Relaxed structures from a DFT study of V on Cu's site at the 1/2⟨110⟩ 60° dislocation in Cu (Fm-3m)

They can include metastable forms and reference structures, such as a clean host or a free molecule. Learned potentials proposed many of the starting structures, and made any amorphous part.

The defect in the dipole's cell (Cu629V, net moment 2.1 μB), relaxed in PBEsol with the first 420 atoms held:
630
Lattice="38.3183 0 -0.6299 1.134 24.7042 0.6525 0 0 7.559" pbc="T T T"
Cu 37.302 9.267 -0.253
Cu 34.447 11.239 -0.177
Cu 31.819 0.883 -0.057
Cu 28.772 2.868 -0.083
Cu 25.798 4.902 -0.086
Cu 21.376 4.965 -0.121
Cu 16.905 5.121 -0.135
Cu 22.924 6.986 -0.073
Cu 27.272 6.958 -0.053
Cu 31.613 7.018 -0.056
Cu 18.603 7.118 -0.092
Cu 35.933 7.139 -0.117
Cu 33.022 9.123 -0.106
Cu 30.176 11.139 -0.064
Cu 31.607 13.244 -0.091
Cu 36.321 1.027 0.007
Cu 33.232 2.956 -0.027
Cu 37.722 3.107 0.033
Cu 30.205 4.933 -0.049
Cu 34.618 5.036 -0.019
Cu 24.434 9.028 -0.037
Cu 28.729 9.04 -0.048
Cu 20.152 9.137 -0.045
Cu 1.882 7.311 0.271
Cu 33.239 19.514 0.436
Cu 31.522 23.528 0.525
Cu 34.638 21.572 0.59
Cu 36.044 23.65 0.636
Cu 2.519 1.179 0.718
Cu 0.779 5.183 0.729
Cu 37.773 19.651 0.664
Cu 39.147 21.733 0.676
Cu 3.948 3.23 0.837
Cu 36.519 17.538 0.844
Cu 7.054 1.239 0.867
Cu 38.01 13.446 0.908
Cu 11.574 1.232 0.953
Cu 8.514 3.272 1.002
Cu 5.376 5.264 1.049
Cu 36.582 11.314 0.997
Cu 35.155 15.408 1.004
Cu 13.071 3.241 1.051
Cu 19.151 5.034 1.129
Cu 14.624 5.216 1.125
Cu 9.965 5.306 1.124
Cu 38.073 7.225 1.056
Cu 35.164 9.186 1.094
Cu 33.741 13.292 1.095
Cu 29.57 0.842 1.157
Cu 34.068 0.947 1.237
Cu 31.001 2.902 1.207
Cu 23.59 4.921 1.154
Cu 28.002 4.907 1.194
Cu 32.408 4.977 1.225
Cu 20.756 7.04 1.176
Cu 25.098 6.959 1.198
Cu 29.444 6.98 1.209
Cu 33.777 7.071 1.185
Cu 16.478 7.215 1.163
Cu 8.213 7.37 1.197
Cu 12.332 7.409 1.169
Cu 26.582 9.021 1.222
Cu 22.288 9.067 1.22
Cu 30.876 9.075 1.191
Cu 18.027 9.23 1.212
Cu 13.807 9.441 1.219
Cu 9.595 9.493 1.25
Cu 28.043 11.108 1.226
Cu 32.311 11.181 1.15
Cu 32.265 17.403 1.168
Cu 35.471 3.026 1.258
Cu 36.843 5.107 1.274
Cu 5.38 9.435 1.33
Cu 6.79 11.538 1.327
Cu 15.279 11.455 1.26
Cu 11.032 11.574 1.276
Cu 8.23 13.638 1.325
Cu 12.496 13.624 1.302
Cu 9.696 15.72 1.333
Cu 6.839 17.767 1.347
Cu 3.883 19.775 1.335
Cu 2.234 23.81 1.326
Cu 4.005 7.338 1.35
Cu 2.533 11.462 1.442
Cu 3.964 13.57 1.393
Cu 1.111 15.571 1.445
Cu 5.401 15.675 1.358
Cu 2.503 17.683 1.365
Cu 11.186 17.778 1.36
Cu 8.288 19.837 1.367
Cu 5.296 21.849 1.355
Cu 9.753 21.882 1.421
Cu 6.732 23.905 1.412
Cu 1.119 9.351 1.524
Cu 11.227 23.913 1.505
Cu 32.362 21.517 1.75
Cu 0.26 1.11 1.93
Cu 35.528 19.575 1.856
Cu 36.899 21.653 1.904
Cu 33.785 23.576 1.852
Cu 38.3 23.733 1.927
Cu 1.669 3.186 1.986
Cu 38.663 17.619 2.031
Cu 4.785 1.219 2.052
Cu 9.318 1.248 2.18
Cu 6.231 3.251 2.2
Cu 3.078 5.236 2.17
Cu 38.716 11.397 2.162
Cu 37.29 15.494 2.156
Cu 34.39 17.446 2.242
Cu 10.794 3.279 2.294
Cu 37.302 9.267 2.267
Cu 34.447 11.239 2.343
Cu 35.876 13.363 2.262
Cu 28.772 2.868 2.437
Cu 25.798 4.902 2.434
Cu 21.376 4.965 2.399
Cu 16.905 5.121 2.384
Cu 7.662 5.286 2.365
Cu 12.299 5.29 2.387
Cu 22.924 6.986 2.447
Cu 18.603 7.118 2.427
Cu 35.933 7.139 2.403
Cu 14.389 7.326 2.424
Cu 10.282 7.41 2.438
Cu 33.022 9.123 2.414
Cu 31.607 13.244 2.429
Cu 33.018 15.344 2.383
Cu 31.819 0.883 2.463
Cu 36.321 1.027 2.526
Cu 33.232 2.956 2.492
Cu 30.205 4.933 2.47
Cu 34.618 5.036 2.501
Cu 27.272 6.958 2.466
Cu 31.613 7.018 2.463
Cu 6.117 7.343 2.503
Cu 24.434 9.028 2.483
Cu 28.729 9.04 2.472
Cu 20.152 9.137 2.475
Cu 15.915 9.339 2.473
Cu 7.49 9.461 2.54
Cu 11.7 9.499 2.49
Cu 30.176 11.139 2.456
Cu 13.156 11.537 2.525
Cu 37.722 3.107 2.552
Cu 4.665 11.505 2.634
Cu 8.911 11.566 2.556
Cu 6.098 13.609 2.611
Cu 10.362 13.648 2.569
Cu 7.548 15.706 2.6
Cu 11.843 15.705 2.593
Cu 4.669 17.732 2.61
Cu 9.011 17.784 2.611
Cu 1.675 19.72 2.579
Cu 6.086 19.815 2.609
Cu 10.493 19.836 2.647
Cu 3.066 21.799 2.589
Cu 7.524 21.876 2.647
Cu 4.482 23.87 2.623
Cu 3.256 9.406 2.669
Cu 1.828 13.517 2.715
Cu 3.254 15.63 2.651
Cu 8.982 23.918 2.724
Cu 1.882 7.311 2.79
Cu 33.239 19.514 2.956
Cu 31.522 23.528 3.045
Cu 34.638 21.572 3.11
Cu 2.519 1.179 3.238
Cu 0.779 5.183 3.249
Cu 37.773 19.651 3.183
Cu 39.147 21.733 3.195
Cu 36.044 23.65 3.156
Cu 7.054 1.239 3.387
Cu 3.948 3.23 3.357
Cu 38.01 13.446 3.427
Cu 36.519 17.538 3.364
Cu 11.574 1.232 3.472
Cu 8.514 3.272 3.521
Cu 36.582 11.314 3.517
Cu 35.155 15.408 3.524
Cu 13.071 3.241 3.571
Cu 19.151 5.034 3.649
Cu 14.624 5.216 3.644
Cu 5.376 5.264 3.569
Cu 9.965 5.306 3.644
Cu 38.073 7.225 3.576
Cu 35.164 9.186 3.614
Cu 33.741 13.292 3.615
Cu 29.57 0.842 3.676
Cu 31.001 2.902 3.727
Cu 23.59 4.921 3.674
Cu 28.002 4.907 3.713
Cu 32.408 4.977 3.744
Cu 20.756 7.04 3.696
Cu 25.098 6.959 3.718
Cu 29.444 6.98 3.729
Cu 33.777 7.071 3.705
Cu 16.478 7.215 3.683
Cu 8.213 7.37 3.717
Cu 12.332 7.409 3.689
Cu 26.582 9.021 3.741
Cu 22.288 9.067 3.739
Cu 30.876 9.075 3.711
Cu 18.027 9.23 3.732
Cu 13.807 9.441 3.739
Cu 28.043 11.108 3.746
Cu 32.311 11.181 3.669
Cu 32.265 17.403 3.688
Cu 34.068 0.947 3.757
Cu 35.471 3.026 3.777
Cu 36.843 5.107 3.793
Cu 5.38 9.435 3.849
Cu 9.595 9.493 3.769
Cu 6.79 11.538 3.847
Cu 15.279 11.455 3.779
Cu 11.032 11.574 3.796
Cu 8.23 13.638 3.844
Cu 12.496 13.624 3.822
Cu 2.234 23.81 3.846
Cu 4.005 7.338 3.87
Cu 3.964 13.57 3.913
Cu 5.401 15.675 3.878
Cu 9.696 15.72 3.853
Cu 2.503 17.683 3.885
Cu 6.839 17.767 3.866
Cu 11.186 17.778 3.88
Cu 3.883 19.775 3.854
Cu 8.288 19.837 3.887
Cu 5.296 21.849 3.875
Cu 9.753 21.882 3.941
Cu 6.732 23.905 3.932
Cu 1.119 9.351 4.043
Cu 2.533 11.462 3.961
Cu 1.111 15.571 3.965
Cu 11.227 23.913 4.024
Cu 32.362 21.517 4.27
Cu 0.26 1.11 4.449
Cu 35.528 19.575 4.376
Cu 36.899 21.653 4.424
Cu 33.785 23.576 4.372
Cu 38.3 23.733 4.447
Cu 1.669 3.186 4.505
Cu 38.663 17.619 4.55
Cu 4.785 1.219 4.571
Cu 9.318 1.248 4.7
Cu 6.231 3.251 4.719
Cu 3.078 5.236 4.69
Cu 38.716 11.397 4.681
Cu 37.29 15.494 4.676
Cu 10.794 3.279 4.814
Cu 37.302 9.267 4.786
Cu 35.876 13.363 4.781
Cu 34.39 17.446 4.762
Cu 21.376 4.965 4.919
Cu 16.905 5.121 4.904
Cu 7.662 5.286 4.885
Cu 12.299 5.29 4.907
Cu 18.603 7.118 4.947
Cu 35.933 7.139 4.922
Cu 14.389 7.326 4.943
Cu 33.022 9.123 4.934
Cu 34.447 11.239 4.862
Cu 31.607 13.244 4.948
Cu 33.018 15.344 4.902
Cu 31.819 0.883 4.982
Cu 36.321 1.027 5.046
Cu 28.772 2.868 4.956
Cu 33.232 2.956 5.012
Cu 25.798 4.902 4.953
Cu 30.205 4.933 4.99
Cu 34.618 5.036 5.02
Cu 22.924 6.986 4.966
Cu 27.272 6.958 4.986
Cu 31.613 7.018 4.983
Cu 6.117 7.343 5.022
Cu 10.282 7.41 4.958
Cu 24.434 9.028 5.003
Cu 28.729 9.04 4.992
Cu 20.152 9.137 4.994
Cu 15.915 9.339 4.992
Cu 11.7 9.499 5.01
Cu 30.176 11.139 4.975
Cu 13.156 11.537 5.045
Cu 37.722 3.107 5.072
Cu 7.49 9.461 5.06
Cu 8.911 11.566 5.076
Cu 6.098 13.609 5.131
Cu 10.362 13.648 5.089
Cu 7.548 15.706 5.12
Cu 11.843 15.705 5.113
Cu 4.669 17.732 5.129
Cu 9.011 17.784 5.13
Cu 1.675 19.72 5.099
Cu 6.086 19.815 5.129
Cu 3.066 21.799 5.109
Cu 4.482 23.87 5.142
Cu 3.256 9.406 5.188
Cu 4.665 11.505 5.153
Cu 1.828 13.517 5.234
Cu 3.254 15.63 5.17
Cu 10.493 19.836 5.167
Cu 7.524 21.876 5.167
Cu 8.982 23.918 5.244
Cu 1.882 7.311 5.31
Cu 33.239 19.514 5.476
Cu 34.638 21.571 5.63
Cu 31.522 23.528 5.564
Cu 37.773 19.651 5.703
Cu 39.147 21.733 5.715
Cu 36.044 23.65 5.675
Cu 2.519 1.179 5.758
Cu 0.779 5.183 5.768
Cu 7.054 1.239 5.907
Cu 3.948 3.23 5.877
Cu 38.01 13.446 5.947
Cu 36.519 17.538 5.883
Cu 11.574 1.232 5.992
Cu 8.514 3.272 6.041
Cu 36.582 11.314 6.036
Cu 35.155 15.408 6.043
Cu 13.071 3.241 6.09
Cu 5.376 5.264 6.088
Cu 38.073 7.225 6.096
Cu 35.164 9.186 6.133
Cu 33.741 13.292 6.134
Cu 29.57 0.842 6.196
Cu 31.001 2.902 6.247
Cu 23.59 4.921 6.194
Cu 28.002 4.907 6.233
Cu 19.151 5.034 6.168
Cu 14.624 5.216 6.164
Cu 9.965 5.306 6.164
Cu 20.756 7.04 6.215
Cu 25.098 6.959 6.237
Cu 29.444 6.98 6.249
Cu 33.777 7.071 6.224
Cu 16.478 7.215 6.202
Cu 8.213 7.37 6.236
Cu 12.332 7.409 6.209
Cu 30.876 9.075 6.231
Cu 32.311 11.181 6.189
Cu 32.265 17.403 6.207
Cu 34.068 0.947 6.277
Cu 35.471 3.026 6.297
Cu 32.408 4.977 6.264
Cu 36.843 5.107 6.313
Cu 26.582 9.021 6.261
Cu 22.288 9.067 6.259
Cu 18.027 9.23 6.251
Cu 13.807 9.441 6.258
Cu 9.595 9.493 6.289
Cu 28.043 11.108 6.265
Cu 15.279 11.455 6.299
Cu 11.032 11.574 6.316
Cu 12.496 13.624 6.342
Cu 4.005 7.338 6.389
Cu 5.38 9.435 6.369
Cu 6.79 11.538 6.367
Cu 3.964 13.57 6.433
Cu 8.23 13.638 6.364
Cu 5.401 15.675 6.397
Cu 9.696 15.72 6.373
Cu 2.503 17.683 6.404
Cu 6.839 17.767 6.386
Cu 11.186 17.778 6.4
Cu 3.883 19.775 6.374
Cu 8.288 19.837 6.406
Cu 5.296 21.849 6.395
Cu 2.234 23.81 6.365
Cu 2.533 11.462 6.481
Cu 1.111 15.571 6.484
Cu 9.753 21.882 6.461
Cu 6.732 23.905 6.452
Cu 11.227 23.913 6.544
Cu 1.119 9.351 6.563
Cu 32.362 21.517 6.789
Cu 35.528 19.575 6.895
Cu 36.899 21.653 6.944
Cu 33.785 23.576 6.892
Cu 0.26 1.11 6.969
Cu 1.669 3.186 7.025
Cu 38.3 23.733 6.966
Cu 4.785 1.219 7.091
Cu 38.663 17.619 7.07
Cu 9.318 1.248 7.22
Cu 6.231 3.251 7.239
Cu 3.078 5.236 7.209
Cu 38.716 11.397 7.201
Cu 37.29 15.494 7.196
Cu 10.794 3.279 7.334
Cu 35.876 13.363 7.301
Cu 34.39 17.446 7.281
Cu 7.662 5.286 7.405
Cu 12.299 5.29 7.426
Cu 33.018 15.344 7.422
Cu 6.117 7.343 7.542
Cu 14.389 7.326 7.463
Cu 10.282 7.41 7.478
Cu 15.915 9.339 7.512
Cu 11.7 9.499 7.53
Cu 7.49 9.461 7.58
Cu 13.156 11.537 7.565
Cu 8.911 11.566 7.595
Cu 10.362 13.648 7.61
Cu 7.548 15.706 7.64
Cu 11.843 15.705 7.633
Cu 4.669 17.732 7.649
Cu 1.675 19.72 7.619
Cu 6.086 19.815 7.648
Cu 3.066 21.799 7.628
Cu 3.256 9.406 7.708
Cu 4.665 11.505 7.673
Cu 6.098 13.609 7.651
Cu 3.254 15.63 7.69
Cu 9.011 17.784 7.651
Cu 10.493 19.836 7.686
Cu 7.524 21.876 7.688
Cu 4.482 23.87 7.662
Cu 1.828 13.517 7.754
Cu 8.982 23.918 7.763
Cu 18.34 0.992 -0.261
Cu 22.834 0.849 -0.227
Cu 27.322 0.826 -0.154
Cu 19.851 2.972 -0.182
Cu 24.316 2.869 -0.146
Cu 25.913 11.093 -0.016
Cu 21.646 11.156 -0.004
Cu 23.118 13.183 0.029
Cu 27.36 13.183 -0.006
Cu 28.776 15.287 0.006
Cu 30.15 17.399 0.035
Cu 24.565 15.243 0.06
Cu 20.347 15.357 0.082
Cu 25.966 17.345 0.113
Cu 21.859 17.334 0.151
Cu 24.066 19.45 0.179
Cu 28.658 19.46 0.203
Cu 20.965 21.567 0.244
Cu 25.533 21.471 0.275
Cu 22.48 23.55 0.332
Cu 30.083 21.495 0.382
Cu 26.993 23.499 0.393
Cu 20.589 0.906 1.012
Cu 16.083 1.09 0.985
Cu 25.073 0.824 1.063
Cu 22.088 2.905 1.092
Cu 26.544 2.857 1.144
Cu 17.602 3.062 1.065
Cu 29.481 13.209 1.22
Cu 30.89 15.311 1.211
Cu 23.78 11.102 1.251
Cu 19.517 11.243 1.256
Cu 25.24 13.167 1.276
Cu 20.99 13.252 1.296
Cu 16.751 13.471 1.299
Cu 22.463 15.247 1.344
Cu 26.669 15.259 1.3
Cu 18.24 15.487 1.343
Cu 13.986 15.659 1.337
Cu 23.913 17.324 1.385
Cu 28.047 17.38 1.353
Cu 19.783 17.498 1.392
Cu 15.522 17.684 1.382
Cu 26.376 19.442 1.44
Cu 21.698 19.486 1.438
Cu 17.136 19.688 1.432
Cu 12.7 19.812 1.405
Cu 30.942 19.481 1.534
Cu 23.237 21.477 1.51
Cu 18.695 21.663 1.491
Cu 14.211 21.823 1.469
Cu 15.712 23.817 1.548
Cu 27.804 21.477 1.573
Cu 24.727 23.498 1.616
Cu 20.217 23.634 1.58
Cu 29.255 23.508 1.709
Cu 13.827 1.178 2.232
Cu 22.831 0.848 2.292
Cu 18.334 1.004 2.256
Cu 19.852 2.969 2.337
Cu 15.343 3.156 2.32
Cu 27.32 0.824 2.366
Cu 24.316 2.869 2.374
Cu 25.913 11.092 2.504
Cu 21.646 11.156 2.515
Cu 17.397 11.35 2.516
Cu 27.36 13.182 2.514
Cu 28.775 15.287 2.526
Cu 23.121 13.17 2.55
Cu 18.87 13.362 2.558
Cu 14.626 13.561 2.56
Cu 24.567 15.241 2.582
Cu 20.351 15.368 2.601
Cu 16.119 15.583 2.602
Cu 25.966 17.347 2.635
Cu 21.861 17.366 2.65
Cu 30.151 17.398 2.554
Cu 17.669 17.603 2.649
Cu 13.357 17.744 2.632
Cu 24.043 19.439 2.691
Cu 28.666 19.46 2.723
Cu 19.392 19.598 2.689
Cu 14.908 19.761 2.68
Cu 16.446 21.753 2.742
Cu 11.981 21.865 2.709
Cu 25.517 21.459 2.794
Cu 20.96 21.556 2.758
Cu 17.962 23.729 2.821
Cu 13.467 23.881 2.791
Cu 30.083 21.495 2.901
Cu 22.474 23.542 2.852
Cu 26.987 23.494 2.911
Cu 20.589 0.906 3.533
Cu 16.083 1.09 3.506
Cu 25.073 0.824 3.582
Cu 22.087 2.906 3.612
Cu 17.603 3.06 3.588
Cu 26.544 2.858 3.663
Cu 29.48 13.21 3.739
Cu 30.889 15.311 3.731
Cu 23.78 11.101 3.775
Cu 19.517 11.244 3.776
Cu 25.241 13.167 3.796
Cu 20.99 13.253 3.814
Cu 16.751 13.47 3.819
Cu 22.463 15.254 3.847
Cu 26.67 15.259 3.821
Cu 18.24 15.487 3.863
Cu 13.986 15.659 3.857
Cu 23.913 17.324 3.906
Cu 28.047 17.38 3.871
Cu 19.782 17.497 3.911
Cu 15.522 17.684 3.901
Cu 21.693 19.483 3.939
Cu 17.137 19.688 3.944
Cu 12.7 19.812 3.927
Cu 26.378 19.44 3.952
Cu 23.232 21.474 4.035
Cu 18.695 21.664 4.008
Cu 14.21 21.823 3.989
Cu 30.941 19.481 4.055
Cu 27.805 21.476 4.091
Cu 24.726 23.498 4.133
Cu 20.215 23.642 4.086
Cu 15.712 23.816 4.068
Cu 29.256 23.507 4.229
Cu 22.832 0.85 4.812
Cu 18.339 0.993 4.777
Cu 13.827 1.177 4.751
Cu 15.342 3.157 4.84
Cu 27.321 0.825 4.885
Cu 24.316 2.869 4.893
Cu 19.851 2.971 4.857
Cu 25.913 11.093 5.023
Cu 21.646 11.156 5.034
Cu 17.397 11.35 5.036
Cu 27.36 13.183 5.034
Cu 28.776 15.287 5.046
Cu 23.117 13.184 5.069
Cu 18.869 13.359 5.077
Cu 14.627 13.562 5.08
Cu 24.566 15.241 5.103
Cu 20.347 15.358 5.119
Cu 16.119 15.584 5.121
Cu 30.15 17.399 5.074
Cu 21.859 17.339 5.151
Cu 25.967 17.345 5.157
Cu 17.667 17.601 5.17
Cu 13.357 17.744 5.151
Cu 24.07 19.449 5.202
Cu 28.659 19.46 5.242
Cu 19.393 19.602 5.203
Cu 14.918 19.761 5.2
Cu 11.979 21.866 5.229
Cu 25.533 21.469 5.312
Cu 20.962 21.576 5.268
Cu 16.449 21.751 5.262
Cu 17.964 23.726 5.342
Cu 13.468 23.881 5.311
Cu 30.083 21.494 5.421
Cu 26.993 23.498 5.43
Cu 22.478 23.55 5.372
Cu 16.083 1.09 6.025
Cu 25.082 0.834 6.102
Cu 20.589 0.91 6.053
Cu 22.088 2.906 6.132
Cu 17.604 3.057 6.107
Cu 26.547 2.862 6.183
Cu 23.78 11.105 6.292
Cu 19.518 11.244 6.295
Cu 25.24 13.166 6.316
Cu 29.481 13.21 6.259
Cu 20.991 13.251 6.334
Cu 16.749 13.467 6.339
Cu 26.669 15.26 6.34
Cu 30.891 15.311 6.25
Cu 22.459 15.262 6.375
Cu 18.238 15.481 6.382
Cu 13.986 15.659 6.377
Cu 23.899 17.341 6.425
Cu 28.048 17.379 6.392
Cu 19.79 17.496 6.431
Cu 15.52 17.684 6.421
Cu 12.703 19.812 6.445
Cu 26.375 19.442 6.476
V 21.719 19.478 6.467
Cu 17.146 19.687 6.468
Cu 18.703 21.66 6.529
Cu 14.209 21.823 6.508
Cu 30.939 19.481 6.574
Cu 23.265 21.504 6.553
Cu 27.808 21.478 6.611
Cu 20.222 23.632 6.614
Cu 15.713 23.816 6.588
Cu 24.746 23.519 6.655
Cu 29.256 23.508 6.749
Cu 13.827 1.177 7.271
Cu 15.342 3.157 7.359
Cu 17.397 11.35 7.556
Cu 18.869 13.359 7.597
Cu 14.627 13.562 7.6
Cu 16.12 15.585 7.641
Cu 17.668 17.602 7.687
Cu 13.357 17.744 7.672
Cu 19.392 19.6 7.737
Cu 14.917 19.761 7.718
Cu 11.98 21.866 7.749
Cu 16.45 21.752 7.78
Cu 13.468 23.881 7.831
Cu 17.965 23.727 7.859
